Relaxed crystal structures

KScO2 (Fd-3m), relaxed in r2SCAN:
{"group": "Fd-3m", "origin": 2, "cell": {"a": 9.509}, "sites": [["K", "16c", 0, 0, 0], ["Sc", "16d", 0.5, 0.5, 0.5], ["O", "32e", 0.2719, 0.2719, 0.2719]]}

KNaO (P-1), relaxed in r2SCAN:
{"group": "P-1", "cell": {"a": 6.05, "b": 8.179, "c": 7.451, "alpha": 73.53, "beta": 69.5, "gamma": 89.49}, "sites": [["K", "2i", 0.2493, -0.01, -0.0006], ["K", "2i", 0.5693, 0.184, 0.335], ["K", "2i", 0.6023, 0.6506, 0.3059], ["Na", "2i", 0.1789, 0.4897, 0.0755], ["Na", "2i", 0.0681, 0.1558, 0.3412], ["Na", "2i", 0.0828, 0.6664, 0.3725], ["O", "2i", 0.0008, 0.2652, 0.02], ["O", "2i", 0.267, 0.4142, 0.3577], ["O", "2i", 0.2942, 0.9123, 0.3471]]}

KNaO (C2/m), relaxed in r2SCAN:
{"group": "C2/m", "cell": {"a": 7.385, "b": 12.613, "c": 7.28, "beta": 108.98}, "sites": [["K", "4i", 0.1425, 0, 0.3913], ["K", "8j", 0.1285, 0.1628, 0.8755], ["Na", "4i", 0.3948, 0, 0.1366], ["Na", "8j", 0.384, 0.1712, 0.6209], ["O", "4i", 0.2821, 0, 0.767], ["O", "8j", 0.273, 0.1684, 0.2739]]}

KNaO (P-1), relaxed in r2SCAN:
{"group": "P-1", "cell": {"a": 6.02, "b": 6.027, "c": 9.316, "alpha": 86.75, "beta": 76.06, "gamma": 92.89}, "sites": [["K", "2i", 0.2547, 0.078, -0.0023], ["K", "2i", 0.5738, 0.0309, 0.3352], ["K", "2i", 0.5714, 0.5222, 0.3231], ["Na", "2i", 0.1839, 0.5814, 0.0442], ["Na", "2i", 0.0685, 0.0106, 0.3423], ["Na", "2i", 0.0629, 0.5123, 0.3479], ["O", "2i", 0.9232, 0.2903, 0.1659], ["O", "2i", 0.3387, 0.7866, 0.1914], ["O", "2i", 0.2164, 0.2515, 0.5006]]}
